Relaxed structures from a DFT study of a Ge dangling bond (backed by three Ge) near the interface of SiO2 on Ge(001)

They can include metastable forms and reference structures, such as a clean host or a free molecule. Learned potentials proposed many of the starting structures, and made any amorphous part.

A reaction's end (Ge96H5O71Si30, net moment 1 μB), relaxed in r2SCAN:
202
Lattice="11.3532 0 0 0 11.3532 0 -0.0758 -0.4005 28.642" pbc="T T T"
O 11.341 5.689 0.374
O 5.643 11.21 0.385
Ge 9.818 10.112 0.639
Ge 6.926 6.857 0.808
Ge 10.268 4.374 0.886
Ge 3.687 3.725 0.979
Ge 6.69 1.115 1.067
Ge 2.024 1.853 1.076
Ge 4.506 10.036 1.053
Ge 1.135 6.792 1.154
Ge 8.43 5.461 2.164
Ge 11.165 8.578 2.155
Ge 0.062 2.726 2.276
Ge 5.657 8.334 2.323
Ge 8.441 11.273 2.281
Ge 5.455 2.744 2.37
Ge 2.733 5.477 2.421
Ge 2.85 11.288 2.359
Ge 9.818 7.02 3.584
Ge 1.33 9.836 3.645
Ge 9.906 1.326 3.659
Ge 7.031 4.107 3.67
Ge 4.198 6.944 3.722
Ge 7.103 9.771 3.723
Ge 4.216 1.261 3.877
Ge 1.336 4.099 3.861
Ge 8.465 2.713 5.098
Ge 5.643 5.538 5.122
Ge 11.233 5.614 5.098
Ge 2.745 8.396 5.083
Ge 8.482 8.357 5.14
Ge 11.3 11.245 5.104
Ge 2.78 2.689 5.239
Ge 5.674 11.176 5.177
Ge 9.847 4.169 6.528
Ge 1.338 6.985 6.538
Ge 4.176 9.783 6.54
Ge 9.898 9.803 6.537
Ge 1.333 1.277 6.59
Ge 7.077 1.284 6.557
Ge 4.226 4.135 6.577
Ge 7.037 6.962 6.551
Ge 11.275 2.744 7.945
Ge 5.601 8.369 7.948
Ge 5.639 2.7 7.978
Ge 2.774 5.557 7.954
Ge 8.443 5.554 7.981
Ge 11.298 8.399 7.986
Ge 2.768 11.208 7.973
Ge 8.478 11.212 7.965
Ge 4.199 1.272 9.383
Ge 9.88 1.312 9.357
Ge 1.361 4.13 9.383
Ge 7.045 4.127 9.405
Ge 4.196 6.965 9.381
Ge 9.867 6.969 9.405
Ge 1.356 9.816 9.415
Ge 7.019 9.793 9.36
Ge 11.283 -0.077 10.796
Ge 2.776 2.688 10.802
Ge 8.466 2.689 10.794
Ge 5.608 5.542 10.802
Ge 11.302 5.544 10.811
Ge 2.797 8.394 10.793
Ge 8.424 8.399 10.805
Ge 5.611 11.197 10.797
Ge 7.046 1.256 12.195
Ge 4.211 4.097 12.211
Ge 9.896 4.08 12.216
Ge 1.383 6.991 12.194
Ge 7.002 6.977 12.236
Ge 4.192 9.798 12.25
Ge 9.821 9.884 12.185
Ge 1.353 1.292 12.264
Ge 11.295 8.497 13.505
Ge 5.649 2.65 13.607
Ge 2.801 5.536 13.591
Ge 8.448 5.508 13.562
Ge 2.748 -0.163 13.68
Ge 8.406 -0.116 13.706
Ge 11.292 2.69 13.718
Ge 5.574 8.379 13.705
Ge 9.918 6.992 14.81
Ge 4.182 1.276 15.043
Ge 7.079 4.067 15.003
Ge 1.338 4.221 15.067
Ge 4.135 6.953 15.113
Ge 1.34 9.761 15.119
Ge 9.845 1.273 15.169
Ge 6.974 9.792 15.15
Ge 0.369 6.184 16.209
Ge 3.043 3.013 16.303
Ge 5.488 5.307 16.34
Ge 8.694 8.461 16.275
Ge 8.79 3.066 16.439
Ge 2.228 7.853 16.363
Ge 5.529 -0.11 16.536
Ge 11.011 10.914 16.517
H 9.87 4.135 16.6
O 9.965 9.532 16.843
O 4.22 4.202 16.905
O 6.629 0.994 17.375
O 2.433 2.332 17.833
O 6.469 5.686 17.784
O 10.844 6.052 17.761
O 8.264 7.665 17.783
H 2.519 8.184 17.824
O 4.584 10.438 17.83
O 8.367 2.719 18.135
O 5.69 8.092 18.129
O 11.282 -0.006 18.225
Si 6.928 7.087 18.463
Si 7.034 1.944 18.624
O 1.252 4.508 18.731
Si 5.155 9.387 18.933
O 5.865 2.983 18.987
Si 2.2 3.268 19.127
Si 0.132 5.581 19.168
O 8.935 10.593 19.338
Si 10.539 10.735 19.536
O 3.55 3.922 19.693
O 6.395 10.003 19.74
O 0.807 6.865 19.89
O 11.05 9.245 19.891
O 7.267 1.108 19.98
O 4.039 8.892 19.973
Si 5.067 3.739 20.147
O 10.377 4.895 20.106
O 7.251 7.022 20.069
Si 7.622 10.908 20.217
O 1.57 2.407 20.341
O 5.588 5.216 20.457
O 10.835 0.362 20.787
Si 0.486 8.181 20.777
O 9.536 2.62 21.218
Si 6.866 5.874 21.159
Si 9.558 4.235 21.324
O 8.052 4.791 21.278
O 1.846 8.881 21.315
Si 3.387 8.398 21.36
O 3.358 6.773 21.477
O 5.135 2.974 21.576
O 1.659 4.548 21.837
O 7.858 10.64 21.786
Si 10.429 1.446 21.906
Si 1.602 2.9 21.889
O 11.047 7.671 22.104
Si 2.657 5.688 22.469
O 0.353 2.169 22.581
O 4.177 9.078 22.6
O 2.883 2.423 22.734
O 10.289 4.606 22.727
O 6.457 6.371 22.658
Si 4.25 3.268 22.903
O 9.654 0.676 23.102
O 3.863 4.83 23.143
Si 8.168 0.06 23.174
O 7.157 1.299 23.403
O 1.756 6.572 23.486
O 4.844 0.141 23.567
Si 0.35 7.394 23.567
Si 4.332 10.005 23.92
O 8.304 5.344 24.148
Si 5.78 1.272 24.24
O 5.078 2.721 24.158
Si 9.891 5.146 24.192
Si 7.029 6.306 24.185
O 0.606 8.831 24.247
O 7.948 10.358 24.375
O 10.667 6.538 24.455
O 7.502 7.793 24.567
O 2.885 10.179 24.602
O 5.466 9.386 24.91
Si 7.067 9.236 25.134
Si 1.615 9.492 25.307
O 10.197 4.133 25.418
O 6.097 5.705 25.392
O 6.07 1.003 25.817
O 8.265 2.446 26.07
H 3.115 4.257 26.209
O 0.782 10.565 26.199
O 2.2 8.314 26.255
H 2.701 4.835 26.428
Si 9.174 3.687 26.595
H 9.628 7.925 26.631
O 7.478 9.28 26.71
Si 6.852 2.05 26.778
Si 6.499 4.97 26.804
O 5.975 3.43 26.886
O 8.133 4.91 26.945
Si 8.632 8.503 27.559
Si 2.439 8.352 27.846
Si 0.801 10.853 27.798
O 9.925 3.237 27.945
O 1.673 0.835 28.058
O 5.907 5.759 28.101
O 7.208 1.454 28.222
O 3.944 8.806 28.201
O 2.071 6.91 28.437
O 1.454 9.504 28.478
O 10.736 -0.323 28.551
O 8.048 7.405 28.57

A reaction's end (Ge96H5O71Si30, net moment 1 μB), relaxed in r2SCAN:
202
Lattice="11.3532 0 0 0 11.3532 0 -0.0758 -0.4005 28.642" pbc="T T T"
O 11.347 5.687 0.384
O 5.649 11.208 0.395
Ge 9.825 10.109 0.649
Ge 6.933 6.854 0.818
Ge 10.275 4.371 0.896
Ge 3.693 3.722 0.989
Ge 6.697 1.112 1.077
Ge 2.03 1.85 1.086
Ge 4.513 10.034 1.062
Ge 1.142 6.789 1.164
Ge 8.437 5.459 2.173
Ge 11.172 8.575 2.164
Ge 0.068 2.724 2.286
Ge 5.665 8.332 2.333
Ge 8.447 11.271 2.291
Ge 5.462 2.742 2.379
Ge 2.74 5.474 2.431
Ge 2.857 11.286 2.369
Ge 9.825 7.018 3.594
Ge 9.913 1.323 3.669
Ge 7.038 4.105 3.68
Ge 4.205 6.941 3.732
Ge 1.336 9.834 3.655
Ge 7.109 9.769 3.733
Ge 4.223 1.259 3.887
Ge 1.343 4.096 3.871
Ge 8.472 2.711 5.107
Ge 5.649 5.536 5.132
Ge 11.24 5.612 5.108
Ge 2.752 8.393 5.093
Ge 11.307 11.242 5.114
Ge 2.787 2.687 5.249
Ge 8.489 8.355 5.15
Ge 5.68 11.174 5.187
Ge 9.853 4.167 6.538
Ge 1.345 6.983 6.548
Ge 4.182 9.781 6.55
Ge 9.905 9.801 6.547
Ge 1.34 1.274 6.6
Ge 7.084 1.281 6.567
Ge 4.233 4.133 6.587
Ge 7.044 6.96 6.561
Ge 5.646 2.698 7.988
Ge 11.282 2.742 7.955
Ge 2.781 5.555 7.964
Ge 8.449 5.552 7.991
Ge 5.607 8.367 7.958
Ge 11.305 8.397 7.996
Ge 2.775 11.206 7.983
Ge 8.485 11.21 7.974
Ge 4.205 1.27 9.393
Ge 9.887 1.309 9.367
Ge 1.368 4.127 9.393
Ge 7.052 4.125 9.415
Ge 4.202 6.963 9.391
Ge 9.874 6.967 9.415
Ge 1.362 9.814 9.425
Ge 7.026 9.791 9.37
Ge 11.29 -0.079 10.806
Ge 2.783 2.685 10.812
Ge 8.473 2.687 10.804
Ge 5.615 5.54 10.812
Ge 11.309 5.542 10.821
Ge 2.804 8.392 10.803
Ge 8.431 8.397 10.815
Ge 5.617 11.195 10.807
Ge 7.053 1.254 12.205
Ge 4.217 4.094 12.221
Ge 9.903 4.078 12.226
Ge 1.39 6.989 12.204
Ge 7.009 6.975 12.246
Ge 9.828 9.882 12.195
Ge 1.36 1.29 12.274
Ge 4.199 9.796 12.26
Ge 11.302 8.495 13.515
Ge 5.656 2.647 13.617
Ge 2.808 5.534 13.601
Ge 8.455 5.506 13.572
Ge 2.755 -0.166 13.689
Ge 8.413 -0.118 13.716
Ge 11.298 2.688 13.727
Ge 5.58 8.377 13.715
Ge 9.925 6.99 14.82
Ge 7.085 4.065 15.013
Ge 4.189 1.274 15.053
Ge 1.345 4.219 15.077
Ge 4.142 6.951 15.123
Ge 1.347 9.759 15.129
Ge 9.851 1.271 15.179
Ge 6.981 9.79 15.16
Ge 0.376 6.182 16.219
Ge 3.05 3.011 16.313
Ge 5.494 5.305 16.349
Ge 8.701 8.459 16.285
Ge 8.796 3.064 16.449
Ge 2.235 7.851 16.372
Ge 5.535 -0.112 16.545
Ge 11.018 10.912 16.527
H 9.876 4.133 16.61
O 4.227 4.2 16.914
O 9.972 9.53 16.852
O 6.636 0.992 17.385
O 2.439 2.33 17.843
O 6.476 5.684 17.794
O 10.85 6.05 17.771
O 8.271 7.663 17.793
H 2.525 8.181 17.834
O 4.59 10.435 17.84
O 8.373 2.716 18.145
O 5.696 8.09 18.139
O 11.288 -0.008 18.235
Si 6.935 7.085 18.473
Si 7.041 1.942 18.634
O 1.259 4.506 18.741
Si 5.162 9.385 18.942
O 5.872 2.981 18.997
Si 2.207 3.266 19.137
Si 0.138 5.579 19.177
O 8.941 10.59 19.348
Si 10.546 10.733 19.546
O 3.557 3.919 19.704
O 6.401 10.001 19.75
O 0.813 6.863 19.9
O 11.057 9.242 19.901
O 7.274 1.106 19.99
O 4.045 8.89 19.983
O 10.384 4.892 20.116
O 7.257 7.02 20.079
Si 5.074 3.736 20.157
Si 7.629 10.906 20.227
O 1.576 2.405 20.35
O 5.595 5.214 20.466
O 10.842 0.36 20.797
Si 0.492 8.179 20.787
O 9.542 2.618 21.228
Si 6.872 5.872 21.169
Si 9.565 4.233 21.334
O 8.059 4.788 21.288
O 1.853 8.878 21.326
Si 3.393 8.396 21.37
O 3.365 6.77 21.487
O 5.142 2.972 21.586
O 1.665 4.545 21.847
O 7.864 10.638 21.796
Si 10.435 1.444 21.916
Si 1.608 2.898 21.898
O 11.053 7.669 22.114
Si 2.663 5.686 22.479
O 0.359 2.167 22.591
O 4.184 9.075 22.61
O 2.889 2.42 22.743
O 10.295 4.604 22.736
O 6.464 6.369 22.667
Si 4.256 3.265 22.913
O 9.66 0.674 23.112
Si 8.174 0.057 23.183
O 3.869 4.827 23.154
O 7.164 1.297 23.413
O 1.762 6.57 23.496
O 4.85 0.139 23.577
Si 0.356 7.392 23.577
Si 4.339 10.002 23.929
O 5.084 2.718 24.168
Si 9.897 5.144 24.201
O 8.31 5.341 24.158
Si 7.035 6.303 24.195
Si 5.786 1.269 24.25
O 0.612 8.829 24.257
O 7.954 10.355 24.385
O 10.673 6.536 24.464
O 7.509 7.79 24.577
O 2.892 10.176 24.611
O 5.473 9.383 24.92
Si 7.073 9.233 25.144
Si 1.621 9.489 25.317
O 10.204 4.13 25.427
O 6.103 5.703 25.402
O 6.077 1 25.827
O 8.272 2.443 26.08
H 3.112 4.261 26.214
O 0.789 10.562 26.209
O 2.207 8.312 26.264
H 2.695 4.832 26.445
Si 9.181 3.685 26.604
H 9.635 7.924 26.64
O 7.484 9.278 26.72
Si 6.859 2.047 26.788
Si 6.506 4.968 26.814
O 5.981 3.427 26.896
O 8.139 4.907 26.954
Si 8.639 8.501 27.568
Si 0.808 10.85 27.808
Si 2.446 8.349 27.856
O 9.931 3.235 27.954
O 1.679 0.832 28.068
O 5.914 5.756 28.111
O 7.215 1.452 28.232
O 3.951 8.804 28.211
O 2.078 6.907 28.447
O 1.46 9.502 28.487
O 10.743 -0.326 28.561
O 8.055 7.401 28.578

A reaction's end (Ge96H5O71Si30, net moment 1 μB), relaxed in r2SCAN under constraints:
202
Lattice="11.3532 0 0 0 11.3532 0 -0.0758 -0.4005 28.642" pbc="T T T"
O 11.331 5.69 0.372
O 5.639 11.208 0.373
Ge 9.821 10.108 0.641
Ge 6.928 6.856 0.807
Ge 10.265 4.371 0.887
Ge 4.503 10.037 1.049
Ge 6.691 1.108 1.053
Ge 1.997 1.841 1.104
Ge 3.641 3.686 1.051
Ge 1.13 6.785 1.155
Ge 8.425 5.458 2.164
Ge 11.164 8.572 2.159
Ge 0.048 2.732 2.299
Ge 5.646 8.327 2.319
Ge 8.434 11.266 2.279
Ge 5.456 2.721 2.368
Ge 2.702 5.458 2.437
Ge 2.851 11.286 2.373
Ge 9.812 7.016 3.588
Ge 9.892 1.321 3.664
Ge 7.018 4.105 3.667
Ge 4.183 6.933 3.717
Ge 1.325 9.833 3.65
Ge 7.088 9.768 3.723
Ge 4.217 1.264 3.885
Ge 1.314 4.106 3.887
Ge 8.45 2.711 5.099
Ge 5.631 5.535 5.122
Ge 11.216 5.612 5.117
Ge 2.738 8.388 5.084
Ge 8.471 8.356 5.14
Ge 11.291 11.242 5.107
Ge 2.768 2.686 5.247
Ge 5.664 11.174 5.184
Ge 9.829 4.165 6.535
Ge 1.331 6.984 6.545
Ge 4.167 9.777 6.541
Ge 9.889 9.799 6.539
Ge 1.325 1.272 6.595
Ge 7.069 1.28 6.562
Ge 4.217 4.132 6.58
Ge 7.028 6.959 6.551
Ge 11.265 2.741 7.947
Ge 5.593 8.366 7.949
Ge 5.631 2.698 7.982
Ge 2.768 5.555 7.958
Ge 8.429 5.552 7.985
Ge 11.29 8.398 7.99
Ge 2.759 11.203 7.975
Ge 8.472 11.21 7.967
Ge 4.19 1.268 9.384
Ge 9.874 1.309 9.361
Ge 1.353 4.127 9.384
Ge 7.035 4.125 9.409
Ge 4.19 6.963 9.383
Ge 9.859 6.966 9.406
Ge 1.348 9.814 9.419
Ge 7.012 9.79 9.36
Ge 11.277 -0.078 10.799
Ge 2.769 2.686 10.803
Ge 8.46 2.688 10.796
Ge 5.6 5.541 10.806
Ge 11.296 5.542 10.812
Ge 2.791 8.392 10.794
Ge 8.418 8.398 10.806
Ge 5.604 11.195 10.797
Ge 7.041 1.254 12.195
Ge 4.204 4.094 12.212
Ge 9.891 4.078 12.216
Ge 1.378 6.988 12.194
Ge 6.997 6.976 12.238
Ge 9.816 9.883 12.186
Ge 1.348 1.291 12.266
Ge 4.187 9.796 12.25
Ge 11.291 8.496 13.503
Ge 5.644 2.648 13.607
Ge 2.796 5.534 13.592
Ge 8.444 5.507 13.563
Ge 2.744 -0.164 13.68
Ge 8.401 -0.116 13.707
Ge 11.287 2.689 13.718
Ge 5.569 8.379 13.705
Ge 9.915 6.991 14.808
Ge 4.179 1.274 15.044
Ge 7.075 4.065 15.002
Ge 1.334 4.219 15.069
Ge 4.131 6.952 15.112
Ge 1.336 9.76 15.116
Ge 6.971 9.792 15.15
Ge 9.841 1.273 15.169
Ge 0.367 6.184 16.207
Ge 3.041 3.011 16.303
Ge 5.485 5.306 16.338
Ge 8.693 8.462 16.271
Ge 8.787 3.066 16.439
Ge 2.226 7.853 16.361
Ge 5.528 -0.109 16.536
Ge 11.01 10.914 16.515
H 9.867 4.137 16.597
O 9.962 9.534 16.842
O 4.218 4.201 16.904
O 6.63 0.994 17.374
O 2.434 2.332 17.835
O 6.466 5.685 17.782
O 10.845 6.055 17.761
O 8.265 7.662 17.777
H 2.515 8.185 17.822
O 4.585 10.439 17.833
O 8.367 2.719 18.135
O 5.691 8.092 18.126
O 11.287 -0.006 18.221
Si 6.929 7.086 18.459
Si 7.035 1.943 18.624
O 1.258 4.512 18.728
Si 5.16 9.387 18.932
O 5.866 2.982 18.988
Si 2.204 3.272 19.127
Si 0.136 5.584 19.165
O 8.941 10.595 19.336
Si 10.545 10.737 19.534
O 3.553 3.925 19.694
O 6.402 10.001 19.737
O 0.811 6.867 19.89
O 11.056 9.246 19.89
O 7.269 1.107 19.98
O 4.046 8.892 19.975
Si 5.07 3.74 20.148
O 10.383 4.895 20.103
O 7.256 7.022 20.063
Si 7.628 10.907 20.215
O 1.572 2.412 20.341
O 5.594 5.216 20.456
O 10.843 0.365 20.784
Si 0.492 8.183 20.777
O 9.542 2.621 21.216
Si 6.873 5.875 21.155
Si 9.565 4.236 21.322
O 8.059 4.792 21.276
O 1.853 8.881 21.315
Si 3.393 8.398 21.36
O 3.365 6.772 21.477
O 5.137 2.977 21.577
O 1.665 4.551 21.839
O 7.865 10.638 21.784
Si 10.435 1.448 21.904
Si 1.606 2.904 21.89
O 11.054 7.675 22.105
Si 2.663 5.691 22.471
O 0.357 2.172 22.582
O 4.181 9.076 22.602
O 2.886 2.425 22.735
O 10.3 4.608 22.722
O 6.469 6.376 22.653
Si 4.254 3.269 22.906
O 9.66 0.678 23.098
O 3.866 4.832 23.15
Si 8.174 0.062 23.169
O 7.161 1.301 23.392
O 1.764 6.579 23.487
O 4.849 0.138 23.567
Si 0.358 7.4 23.568
Si 4.34 10.001 23.922
O 8.318 5.346 24.143
Si 5.787 1.271 24.235
O 5.083 2.719 24.157
Si 9.905 5.147 24.188
Si 7.047 6.314 24.177
O 0.611 8.838 24.247
O 7.956 10.366 24.376
O 10.677 6.54 24.454
O 7.524 7.801 24.555
O 2.896 10.175 24.611
O 5.478 9.381 24.907
Si 7.079 9.237 25.13
Si 1.619 9.493 25.311
O 10.215 4.131 25.411
O 6.117 5.72 25.388
O 6.087 1.001 25.809
O 8.291 2.438 26.065
H 3.276 5.195 26.247
O 0.791 10.57 26.204
O 2.193 8.31 26.258
Si 9.194 3.684 26.59
H 9.635 7.917 26.635
O 7.488 9.276 26.707
Si 6.873 2.049 26.765
Si 6.523 4.975 26.793
O 6.004 3.434 26.856
O 8.156 4.91 26.937
Si 8.639 8.5 27.56
Si 2.436 8.348 27.849
Si 0.803 10.853 27.804
O 9.938 3.231 27.943
O 1.671 0.837 28.075
O 5.925 5.755 28.091
O 7.212 1.457 28.215
O 3.941 8.807 28.198
H 3.91 3.64 28.255
O 2.074 6.907 28.445
O 1.452 9.501 28.482
O 10.737 -0.324 28.556
O 8.051 7.408 28.576

A reaction's end (Ge96H5O71Si30, net moment 1 μB), relaxed in r2SCAN:
202
Lattice="11.3532 0 0 0 11.3532 0 -0.0758 -0.4005 28.642" pbc="T T T"
O 11.341 5.721 0.422
O 5.68 11.202 0.416
Ge 3.807 3.858 0.593
Ge 9.844 10.134 0.639
Ge 6.938 6.864 0.817
Ge 10.305 4.371 0.906
Ge 2.147 1.956 1.021
Ge 6.677 1.156 1.086
Ge 4.512 10.053 1.069
Ge 1.191 6.773 1.195
Ge 8.44 5.455 2.18
Ge 11.193 8.585 2.167
Ge 0.125 2.706 2.272
Ge 5.368 2.821 2.308
Ge 5.649 8.327 2.343
Ge 8.453 11.293 2.29
Ge 2.847 -0.013 2.353
Ge 2.815 5.375 2.369
Ge 7.009 4.089 3.642
Ge 9.826 7.032 3.578
Ge 1.35 9.863 3.639
Ge 9.925 1.349 3.652
Ge 4.171 6.923 3.704
Ge 7.105 9.783 3.712
Ge 1.353 4.131 3.841
Ge 4.243 1.296 3.851
Ge 8.465 2.726 5.093
Ge 5.645 5.543 5.116
Ge 11.238 5.62 5.101
Ge 2.754 8.403 5.082
Ge 8.487 8.369 5.148
Ge 11.313 11.263 5.112
Ge 2.785 2.705 5.235
Ge 5.672 11.191 5.174
Ge 9.849 4.179 6.522
Ge 1.343 6.996 6.532
Ge 7.041 6.965 6.543
Ge 4.185 9.79 6.533
Ge 9.909 9.816 6.533
Ge 1.35 1.293 6.588
Ge 7.084 1.291 6.55
Ge 4.233 4.143 6.572
Ge 11.281 2.756 7.949
Ge 5.647 2.708 7.983
Ge 2.781 5.568 7.959
Ge 8.449 5.563 7.987
Ge 5.61 8.377 7.951
Ge 11.307 8.409 7.993
Ge 2.78 11.216 7.978
Ge 8.487 11.224 7.971
Ge 4.207 1.282 9.385
Ge 9.891 1.322 9.359
Ge 1.37 4.139 9.383
Ge 7.052 4.137 9.406
Ge 4.205 6.973 9.381
Ge 9.874 6.98 9.406
Ge 1.365 9.828 9.416
Ge 7.029 9.802 9.359
Ge 5.622 -0.146 10.805
Ge 11.293 -0.066 10.805
Ge 2.785 2.698 10.811
Ge 8.477 2.701 10.802
Ge 5.616 5.551 10.812
Ge 11.312 5.555 10.817
Ge 2.807 8.404 10.799
Ge 8.434 8.411 10.814
Ge 7.059 1.265 12.198
Ge 4.221 4.105 12.218
Ge 9.909 4.092 12.22
Ge 1.395 7.001 12.197
Ge 7.012 6.988 12.24
Ge 9.832 9.896 12.191
Ge 1.364 1.303 12.271
Ge 4.202 9.808 12.253
Ge 11.308 8.508 13.512
Ge 5.662 2.658 13.617
Ge 2.813 5.546 13.6
Ge 8.459 5.519 13.57
Ge 2.761 -0.151 13.689
Ge 8.419 -0.103 13.717
Ge 11.303 2.702 13.726
Ge 5.585 8.39 13.712
Ge 9.933 7.001 14.814
Ge 7.092 4.075 15.009
Ge 4.197 1.284 15.053
Ge 1.35 4.232 15.074
Ge 4.147 6.965 15.118
Ge 1.353 9.772 15.125
Ge 9.858 1.287 15.178
Ge 6.986 9.804 15.153
Ge 0.384 6.196 16.217
Ge 3.057 3.024 16.312
Ge 5.502 5.317 16.345
Ge 8.71 8.474 16.277
Ge 8.804 3.08 16.45
Ge 2.244 7.866 16.371
Ge 5.546 -0.099 16.547
Ge 11.027 10.928 16.527
H 9.883 4.151 16.609
O 9.974 9.552 16.846
O 4.234 4.214 16.911
O 6.653 1.004 17.378
O 2.448 2.343 17.841
O 6.489 5.697 17.782
O 10.861 6.066 17.768
O 8.283 7.676 17.783
H 2.535 8.197 17.832
O 4.606 10.449 17.843
O 8.384 2.73 18.144
O 5.709 8.101 18.134
O -0.047 0.004 18.233
Si 6.948 7.097 18.465
Si 7.051 1.952 18.631
O 1.28 4.527 18.729
Si 5.181 9.396 18.943
O 5.879 2.99 18.988
Si 2.217 3.283 19.134
Si 0.154 5.594 19.172
O 8.961 10.612 19.347
Si 10.565 10.747 19.548
O 3.57 3.927 19.704
O 6.426 10.008 19.744
O 0.827 6.878 19.896
O 11.072 9.255 19.898
O 7.282 1.117 19.987
O 4.067 8.903 19.985
O 10.402 4.899 20.105
O 7.278 7.029 20.067
Si 5.088 3.748 20.153
Si 7.647 10.919 20.227
O 1.576 2.427 20.345
O 5.613 5.227 20.449
O 10.867 0.371 20.799
Si 0.51 8.193 20.786
O 9.563 2.626 21.222
Si 6.891 5.881 21.155
Si 9.583 4.242 21.325
O 8.076 4.795 21.273
O 1.871 8.893 21.318
Si 3.411 8.409 21.371
O 3.383 6.783 21.482
O 5.166 2.99 21.583
O 1.683 4.562 21.845
O 7.883 10.652 21.795
Si 10.456 1.456 21.917
Si 1.623 2.915 21.895
O 11.074 7.683 22.113
Si 2.683 5.7 22.477
O 0.378 2.182 22.593
O 4.197 9.088 22.612
O 2.911 2.432 22.724
O 10.318 4.618 22.723
O 6.485 6.381 22.651
Si 4.275 3.278 22.909
O 9.678 0.688 23.11
O 3.889 4.84 23.148
Si 8.191 0.074 23.183
O 7.18 1.313 23.405
O 1.786 6.589 23.492
O 4.869 0.148 23.581
Si 0.379 7.408 23.577
Si 4.355 10.012 23.935
O 8.336 5.357 24.14
Si 5.805 1.282 24.249
O 5.1 2.729 24.163
Si 9.922 5.154 24.191
Si 7.064 6.323 24.175
O 0.633 8.844 24.256
O 7.971 10.376 24.386
O 10.697 6.545 24.459
O 7.539 7.812 24.548
O 2.911 10.186 24.62
O 5.494 9.389 24.917
Si 7.095 9.243 25.136
Si 1.636 9.502 25.324
O 10.229 4.134 25.41
O 6.133 5.729 25.383
H 1.795 3.69 25.625
H 2.321 4.215 25.658
O 6.105 1.016 25.823
O 8.312 2.447 26.087
O 0.797 10.572 26.211
O 2.216 8.323 26.271
Si 9.214 3.699 26.599
H 9.634 7.89 26.657
O 7.503 9.273 26.712
Si 6.89 2.063 26.783
Si 6.546 4.991 26.791
O 6.028 3.453 26.86
O 8.179 4.931 26.934
Si 8.654 8.507 27.576
Si 0.826 10.873 27.81
O 9.968 3.262 27.95
Si 2.452 8.363 27.864
O 1.7 0.85 28.049
O 5.953 5.789 28.079
O 7.218 1.469 28.233
O 3.958 8.82 28.217
O 2.082 6.925 28.457
O 1.469 9.52 28.491
O 10.757 -0.299 28.559
O 8.061 7.455 28.633
